Relaxed structures: amorphous B53P26Si21 oxide

A learned potential made each cell by melting and quenching, and DFT then relaxed it at 0 K.

A cell of the glass, with its volume free (B19O65P9Si7), relaxed in r2SCAN+rVV10:
100
Lattice="10.6931 0 0 0 10.6931 0 0 0 10.6931" pbc="T T T"
O 3.574 7.012 0.081
O 5.043 9.219 0.102
O 7.127 2.004 0.349
O 9.467 9.5 0.435
O 3.664 0.393 0.517
B 2.978 1.618 0.599
O 4.116 2.664 0.609
O 9.998 6.681 0.683
B 4.112 9.887 0.872
O 6.097 6.902 0.98
O 3.367 4.929 1.385
B 8.537 9.426 1.436
O 5.814 4.396 1.53
O 2.045 1.903 1.646
P 4.394 3.775 1.571
Si 7.456 1.322 1.746
O 7.652 10.407 1.706
O 3.645 9.197 1.962
O 8.165 5.686 2.11
Si 6.557 5.809 2.071
Si 9.285 6.865 2.182
O 8.501 8.283 2.184
O 1.23 10.455 2.304
B 1.143 1.167 2.361
O 8.74 2.01 2.391
O 6.05 1.469 2.665
Si 2.416 9.566 2.926
O 4.254 3.217 3.025
O 0.223 1.695 3.208
O 10.5 6.938 3.214
O 1.823 8.172 3.445
B 9.571 1.865 3.487
O 6.081 6.244 3.544
P 5.527 2.464 3.724
B 0.594 7.806 3.921
O 10.024 4.262 3.972
O 3.017 10.558 4.111
O 6.469 3.436 4.227
O 9.006 1.664 4.703
B 6.76 6.497 4.709
O 4.692 1.601 4.753
O 8.112 6.76 4.755
O 5.364 9.805 4.828
P 4.284 0.063 4.996
O 0.111 8.397 5.06
P 9.96 4.356 5.425
O 2.339 5.509 5.395
O 6.107 6.52 5.888
B 8.913 6.787 5.877
B 8.625 2.138 5.977
O 9.868 5.81 6.048
B 0.699 9.267 5.955
O 8.829 3.605 6.137
O 0.594 3.811 6.159
O 0.054 10.434 6.21
O 7.138 1.931 6.311
O 5.011 4.492 6.337
O 3.651 0.188 6.426
P 1.923 4.625 6.475
B 5.084 5.836 6.459
O 1.888 8.925 6.549
O 2.909 3.416 6.804
B 4.273 3.516 6.886
O 8.791 7.706 6.875
B 10.498 0.809 7.021
O 9.367 1.483 7.038
O 4.268 6.529 7.281
Si 3.043 9.69 7.373
O 4.935 2.46 7.473
P 6.386 1.958 7.626
O 1.722 5.296 7.844
O 0.816 1.277 7.928
O 4.218 8.784 7.914
O 6.104 0.486 8.058
B 4.705 7.53 8.074
Si 8.628 8.332 8.323
O 7.298 9.21 8.372
O 7.112 2.672 8.747
B 7.162 10.523 8.684
O 9.914 9.237 8.789
O 2.433 10.319 8.752
B 0.945 5.133 9.028
O 10.654 6.288 9.015
O 5.563 7.271 9.11
P 1.475 0.757 9.193
O 0.258 3.896 9.168
O 8.03 0.494 9.452
O 8.413 7.162 9.485
B 9.73 3.651 9.687
O 4.176 4.81 9.651
B 7.893 1.923 9.835
O 2.235 1.815 9.943
O 9.228 2.445 9.885
P 9.51 6.215 10.003
B 10.074 9.882 10
O 0.428 0.111 10.129
O 8.928 4.799 10.079
O 1.747 5.402 10.263
P 3.231 5.503 10.52
Si 5.124 7.618 10.62

A cell of the glass, with its volume free (B19O67P9Si8), relaxed in r2SCAN+rVV10:
103
Lattice="11.2765 0 0 0 11.2765 0 0 0 11.2765" pbc="T T T"
O 2.839 9.379 0.026
B 1.516 9.695 0.015
O 1.629 5.741 0.082
O 7.437 9.708 0.274
P 7.321 8.148 0.445
O 3.527 2.829 0.941
O 8.497 7.418 0.88
O 0.704 9.075 0.911
O 4.76 10.278 1.045
O 9.661 2.955 1.12
B 10.649 9.38 1.058
B 1.489 5.514 1.427
O 6.06 8.007 1.358
B 3.214 3.663 1.953
O 2.015 4.367 2
Si 5.083 9.104 2.091
O 0.835 6.404 2.205
O 10.078 9.398 2.296
P 9.719 3.494 2.546
O 10.47 4.779 2.55
O 3.763 8.398 2.603
O 8.208 3.751 2.9
O 4.023 3.837 3.038
B 11.117 6.024 3.157
O 3.919 6.163 3.249
O 10.263 2.42 3.448
O 10.124 6.982 3.434
B 3.349 7.402 3.439
O 5.894 9.66 3.403
Si 9.749 8.503 3.594
B 3.59 4.936 3.73
O 8.102 8.686 3.812
O 7.141 5.541 4.15
P 7.613 4.04 4.366
O 2.481 7.671 4.426
O 1.838 10.001 4.431
O 0.362 0.907 4.55
O 0.432 5.621 4.49
P 6.762 8.944 4.468
O 1.011 3.171 4.604
B 11.125 2.209 4.673
O 6.626 3.068 4.78
O 6.083 7.581 4.756
O 2.82 4.823 4.879
O 10.36 9.171 4.925
B 2.347 8.896 5.05
P 1.315 4.56 5.106
B 6.409 6.259 5.052
O 8.888 4.201 5.245
Si 1.324 11.238 5.392
O 6.807 9.783 5.696
O 10.387 2.462 5.89
O 2.608 0.751 5.982
O 4.841 11.191 5.975
O 5.815 5.601 6.085
B 9.477 3.382 6.231
O 8.559 7.038 6.254
O 2.735 8.998 6.34
Si 10.372 9.782 6.41
B 3.68 0.187 6.587
O 1.146 4.662 6.632
O 0.477 10.565 6.629
B 5.952 10.617 6.663
O 9.143 10.754 6.683
O 4.109 7.149 6.844
O 6.768 0.278 7.322
B 2.937 7.937 7.288
P 5.024 6.058 7.385
P 9.439 7.204 7.412
O 9.149 3.662 7.528
O 1.762 7.152 7.474
O 10.217 8.548 7.498
O 10.557 6.154 7.588
Si 0.896 5.866 7.74
O 5.468 9.601 7.692
Si 8.248 0.084 7.872
O 3.521 11.125 7.972
O 6.217 6.869 8.127
O 4.456 4.979 8.17
O 8.869 1.471 8.341
P 4.227 9.865 8.527
B 9.159 2.771 8.562
O 3.332 8.634 8.589
O 8.615 7.178 8.777
O 1.108 5.208 9.156
O 8.345 10.389 9.19
P 7.234 6.559 9.282
O 9.494 3.117 9.845
O 7.311 5.211 9.79
O 4.645 10.233 9.979
B 1.65 4.834 10.335
O 6.758 7.691 10.299
O 2.065 3.538 10.429
O 1.042 10.69 10.467
B 1.117 0.745 10.727
Si 8.638 10.537 10.765
O 2.361 1.27 10.941
O 11.273 1.51 10.888
Si 9.771 2.057 11.037
O 8.714 0.828 11.192
B 2.652 2.589 11.188
O 9.975 9.786 11.218
B 4.024 10.005 11.195

A cell of the glass, with its volume free (B18O66P10Si7), relaxed in r2SCAN+rVV10:
101
Lattice="11.0993 0 0 0 11.0993 0 0 0 11.0993" pbc="T T T"
O 1.538 0.44 0.079
Si 8.125 6.496 0.104
O 9.542 10.515 0.266
O 7.097 9.583 0.559
Si 8.671 9.288 0.753
O 3.051 9.897 0.788
B 2.085 10.84 1.112
B 4.37 4.654 1.254
O 6.09 1.387 1.526
O 8.378 5.803 1.566
O 10.92 5.812 1.717
O 3.196 4.545 2.047
O 5.35 4.942 2.244
O 1.646 11.09 2.348
O 8.748 8.961 2.35
P 9.688 5.724 2.475
B 6.805 1.635 2.638
O 8.143 1.52 2.692
P 4.116 4.964 3.293
O 3.656 1.422 3.424
O 9.487 4.489 3.359
O 11.047 8.987 3.389
O 9.466 6.913 3.543
P 9.691 8.48 3.479
B 1.973 10.789 3.631
O 10.196 0.951 3.662
B 9.032 1.687 3.729
O 6.113 2.074 3.798
O 3.005 9.934 3.923
O 3.824 6.152 4.059
P 4.625 2.182 4.189
O 4.32 3.736 4.262
O 4.946 8.669 4.302
O 1.164 0.155 4.641
B 10.914 0.29 4.591
B 8.911 4.021 4.593
B 4.126 9.711 4.585
O 8.891 2.648 4.683
O 6.465 6.937 4.721
O 7.512 4.643 4.756
O 8.873 8.859 4.775
O 7.734 11.088 5.068
B 5.328 7.708 5.167
P 6.919 5.756 5.58
P 8.761 10.208 5.611
O 4.608 10.532 5.626
O 10.216 10.803 5.675
O 4.599 1.911 5.76
O 9.739 4.557 5.809
O 0.078 8.052 6.081
O 4.861 7.547 6.414
O 5.824 5.302 6.503
O 8.137 6.33 6.482
P 4.726 0.58 6.617
P 9.176 5.262 7.002
O 8.568 9.661 7.043
O 1.687 9.766 7.065
B 4.895 6.361 7.24
O 3.249 0.571 7.341
P 0.524 8.637 7.318
O 3.603 5.79 7.389
O 5.786 0.597 7.588
O 8.367 4.318 7.927
O 10.176 6.024 7.86
P 2.307 10.731 8.108
B 3.291 4.75 8.17
B 9.328 9.987 8.179
O 1.285 7.713 8.304
O 10.608 9.37 8.27
O 5.541 6.56 8.527
O 4.226 3.822 8.588
O 1.976 4.641 8.568
O 1.178 0.468 8.65
B 10.688 5.57 9.12
O 8.837 10.781 9.087
B 7.872 4.668 9.204
O 3.06 9.94 9.172
B 1.132 3.828 9.26
O 10.916 4.243 9.296
O 6.396 8.874 9.479
O 6.703 4.214 9.595
B 0.983 7.468 9.651
Si 5.199 3.701 9.845
Si 5.655 7.476 9.812
O 1.492 2.674 9.864
O 8.645 5.514 9.968
O 0.11 6.498 9.956
Si 0.734 1.261 10.089
O 10.265 1.33 10.138
O 5.389 2.219 10.343
B 9.145 0.421 10.351
O 4.221 7.915 10.475
B 6.397 9.789 10.499
O 5.635 10.897 10.454
O 1.62 8.187 10.592
Si 3.031 8.982 10.573
O 7.937 1.182 10.699
Si 6.375 1.139 11.024
O 4.49 4.569 11.043
O 6.54 6.711 10.965
O 8.973 7.866 11.091

A cell of the glass, with its volume free (B19O67P9Si8), relaxed in r2SCAN+rVV10:
103
Lattice="10.7705 0 0 0 10.7705 0 0 0 10.7705" pbc="T T T"
B 6.444 8.067 0.157
O 9.279 1.24 0.253
O 1.794 10.439 0.321
O 0.019 3.877 0.353
O 5.188 8.421 0.535
O 7.071 0.194 0.726
O 5.443 2.112 0.8
O 5.94 5.416 0.757
Si 4.328 5.38 1.134
O 7.42 8.145 1.144
O 9.209 9.695 1.069
Si 3.871 2.55 1.196
B 8.736 8.382 1.218
P 8.549 0.303 1.339
O 8.232 5.528 1.275
O 1.854 5.301 1.435
B 4.215 8.127 1.43
P 0.665 4.478 1.625
O 9.658 7.437 1.573
B 6.929 5.459 1.653
B 9.357 6.109 1.718
Si 2.561 10.504 1.749
O 3.204 1.223 1.798
O 3.999 6.822 1.839
O 3.459 9.174 1.901
O 4.113 3.961 1.991
O 10.296 5.284 2.334
O 0.912 3.227 2.554
O 8.633 0.81 2.69
O 6.587 5.373 2.986
O 1.45 10.431 2.954
O 4.777 0.651 3.746
B 1.04 3.12 3.925
O 7.665 7.261 3.89
B 6.99 6.073 4.048
B 1.229 9.734 4.083
O 1.84 2.159 4.431
O 1.845 8.623 4.507
O 0.445 4.029 4.741
B 7.76 8.314 4.741
O 9.011 8.96 4.707
O 8.858 4.415 4.884
P 4.355 0.061 5.005
O 4.1 9.308 4.979
O 0.237 10.316 4.953
B 10.139 4.713 5.126
O 6.818 5.537 5.304
O 3.388 6.954 5.351
B 2.937 8.514 5.401
O 6.76 8.755 5.51
O 3.062 0.632 5.715
B 2.087 1.6 5.658
P 9.788 9.826 5.726
B 7.837 4.773 5.77
O 10.407 5.852 5.965
O 5.451 0.327 6.129
O 9.062 0.274 6.233
O 5.436 2.729 6.287
O 4.28 4.837 6.289
B 6.067 1.485 6.519
P 3.344 6.035 6.537
O 1.936 5.333 6.725
O 1.397 1.935 6.778
O 2.612 8.756 6.774
O 10.128 8.89 6.897
O 7.25 1.508 7.119
O 7.933 4.39 7.05
P 0.489 5.67 7.237
Si 6.666 8.744 7.154
P 4.803 3.686 7.328
B 8.109 0.402 7.41
O 7.41 7.355 7.485
O 5.134 8.835 7.632
O 7.517 9.959 7.756
O 3.682 6.7 7.869
O 10.629 4.543 8.005
O 0.579 6.975 7.994
Si 3.651 8.399 7.958
B 1.457 1.493 8.095
O 3.7 3.124 8.09
B 7.203 4.853 8.123
O 5.859 4.4 8.194
O 2.041 0.312 8.437
Si 10.315 8.236 8.407
O 8.986 0.801 8.591
B 7.729 7.075 8.883
O 0.778 2.169 9.053
O 7.715 5.631 9.065
O 9.081 7.648 9.186
O 0.392 9.236 9.299
O 9.331 3.177 9.424
O 1.71 4.542 9.439
O 3.011 8.849 9.352
Si 0.296 3.666 9.452
Si 1.825 9.949 9.572
O 5.275 0.386 9.69
P 8.744 1.83 9.664
O 6.714 7.734 9.673
O 7.212 2.073 9.906
B 2.83 4.228 10.139
O 3.748 5.203 10.399
P 6.112 1.121 10.613
O 2.97 2.955 10.685

A cell of the glass, with its volume free (B19O65P9Si7), relaxed in r2SCAN+rVV10:
100
Lattice="10.9468 0 0 0 10.9468 0 0 0 10.9468" pbc="T T T"
O 8.426 4.201 0.068
Si 4.242 7.301 0.086
O 3.036 2.748 0.333
O 5.85 7.329 0.275
P 0.591 8.304 0.313
P 2.623 1.281 0.387
P 4.618 10.078 0.492
B 8.808 8.229 0.679
O 6.996 0.871 1.045
O 10.126 8.34 0.981
B 4.189 3.243 1.064
O 4.28 4.581 1.198
O 3.52 6.79 1.455
O 1.469 8.821 1.521
O 7.952 8.882 1.576
O 4.857 2.295 1.728
Si 8.477 4.015 1.67
O 2.245 0.815 1.786
B 3.418 5.461 1.784
O 4.713 10.095 1.937
O 9.93 3.326 1.96
Si 6.35 1.833 2.183
O 9.867 0.774 2.341
O 7.317 3.123 2.271
O 8.418 5.478 2.443
O 2.483 4.994 2.661
B 1.678 8.059 2.666
O 1.028 6.878 2.817
P 10.207 2.09 2.888
B 1.61 1.091 3.008
O 0.828 2.212 3.083
P 7.869 8.835 3.115
B 1.369 5.607 3.175
O 7.214 7.451 3.41
O 6.182 1.182 3.612
P 7.626 5.919 3.744
O 2.331 8.641 3.71
O 9.314 8.866 3.656
O 6.99 9.879 3.654
O 1.816 0.283 4.043
O 0.568 4.884 4.007
O 6.443 5.162 4.071
O 9.535 2.497 4.212
B 6.746 0.24 4.473
Si 1.726 9.756 4.695
O 8.76 6.154 4.791
B 9.955 8.798 4.911
O 0.192 9.422 5.029
O 7.96 0.581 5.097
B 0.572 4.897 5.362
O 5.719 10.771 5.498
Si 8.787 1.88 5.559
B 8.573 7.008 5.931
O 9.389 8.122 5.933
O 1.092 5.991 6.028
O 0.152 3.796 6.064
O 2.575 9.735 6.078
O 8.073 3.107 6.275
O 6.125 8.487 6.389
O 9.933 1.192 6.49
P 5.871 9.925 6.742
O 7.706 6.726 6.868
O 2.926 1.146 7.02
O 6.068 4.035 7.205
O 5.371 6.363 7.175
P 3.06 10.664 7.233
B 6.432 7.276 7.312
B 7.147 3.157 7.398
B 0.352 3.724 7.427
B 1.454 5.818 7.352
B 5.215 5.024 7.467
O 4.502 10.081 7.538
B 10.58 1.395 7.645
O 6.698 1.766 7.634
O 6.912 10.394 7.773
O 2.398 6.598 7.921
O 0.08 2.587 8.125
O 0.913 4.781 8.083
O 3.979 4.795 8.091
O 10.816 0.266 8.417
B 7.043 0.733 8.36
O 2.307 10.147 8.519
B 3.424 5.956 8.575
O 7.964 3.557 8.659
O 6.518 7.842 8.657
Si 1.037 10.724 9.358
O 7.529 0.747 9.663
O 6.886 5.515 9.675
O 3.849 6.457 9.77
P 7.267 4.028 9.931
Si 6.895 7.094 9.993
O 1.487 1.046 10.345
O 0.532 9.558 10.333
O 6.135 3.242 10.45
O 1.018 7.067 10.639
O 8.353 7.572 10.563
O 5.894 10.266 10.57
O 3.773 0.387 10.835
B 6.84 0.365 10.759
O 3.844 8.894 10.801

A cell of the glass, with its volume free (B19O67P9Si8), relaxed in r2SCAN+rVV10:
103
Lattice="10.7856 0 0 0 10.7856 0 0 0 10.7856" pbc="T T T"
O 9.937 4.824 0.049
B 8.864 4.039 0.22
O 1.602 9.079 0.159
O 1.053 6.655 0.307
B 2.542 10.08 0.471
O 1.471 3.933 0.669
O 8.571 0.153 1.183
O 7.749 6.429 1.208
P 6.16 6.632 1.229
O 8.371 3.715 1.498
O 3.412 9.832 1.492
B 2.35 3.867 1.695
O 5.447 5.433 1.657
O 5.964 7.94 2.028
O 2.786 2.64 2.113
O 2.737 5.055 2.284
O 10.635 1.269 2.474
B 8.351 6.47 2.494
Si 9.156 0.631 2.564
O 9.568 5.915 2.688
P 8.331 3.338 2.955
Si 3.169 10.326 3.011
O 8.115 1.836 3.084
O 1.572 10.566 3.081
B 3.592 2.267 3.161
B 0.805 0.853 3.385
O 3.898 0.958 3.356
O 1.907 7.191 3.435
B 6.6 7.974 3.396
O 6.999 4.001 3.488
P 2.009 5.749 3.506
O 7.622 6.96 3.518
O 0.724 4.911 3.646
O 7.206 9.268 3.618
O 9.469 3.78 3.817
B 10.105 5.237 3.834
O 9.261 10.375 3.78
O 4.112 3.177 4.042
O 3.681 9.218 4.052
B 8.373 9.448 4.254
O 5.567 7.669 4.411
B 4.051 4.438 4.507
O 0.922 1.529 4.568
O 2.96 5.223 4.681
P 6.617 4.288 4.992
O 5.256 4.976 4.986
O 9.864 5.749 5.136
P 4.58 8.569 5.125
O 8.832 8.775 5.397
O 6.553 2.916 5.623
O 7.588 5.186 5.662
B 1.217 1.094 5.835
O 5.223 9.718 5.847
B 8.908 5.65 6.054
O 3.756 7.703 6.055
O 1.971 10.78 6.107
P 8.276 8.948 6.838
O 7.405 10.198 6.755
O 5.597 0.922 6.946
O 0.625 1.783 6.859
O 1.026 4.145 6.861
B 5.921 10.318 6.988
Si 6.294 2.307 7.167
O 7.458 7.719 7.22
B 0.314 3.002 7.308
O 2.116 6.396 7.255
B 2.588 10.483 7.32
O 9.026 5.915 7.354
O 7.794 2.199 7.724
Si 3.228 7.635 7.704
O 2.725 9.193 7.727
O 3.285 4.283 7.816
P 1.952 4.976 7.776
O 9.446 9.123 7.797
O 5.416 3.337 7.973
O 3.022 0.747 8.066
B 8.093 6.689 8.163
O 4.728 7.007 8.198
O 5.548 9.72 8.232
O 10.154 3.177 8.251
O 6.905 5.842 8.606
B 4.33 3.737 8.796
Si 8.864 2.424 8.88
O 1.25 4.989 9.14
O 0.303 7.928 9.072
B 9.619 8.371 9.14
P 5.548 6.174 9.194
O 8.723 7.299 9.247
O 2.713 7.453 9.417
B 5.899 10.413 9.353
Si 3.588 1.146 9.537
O 9.277 1.055 9.604
O 3.713 2.75 9.628
O 4.778 4.926 9.612
O 5.026 0.505 9.936
O 7.144 10.298 9.879
O 8.229 3.415 10.001
P 1.401 7.822 10.096
O 9.559 9.287 10.232
Si 8.634 10.563 10.391
O 5.772 7.049 10.496
O 2.518 0.462 10.573
Si 0.707 5.107 10.667
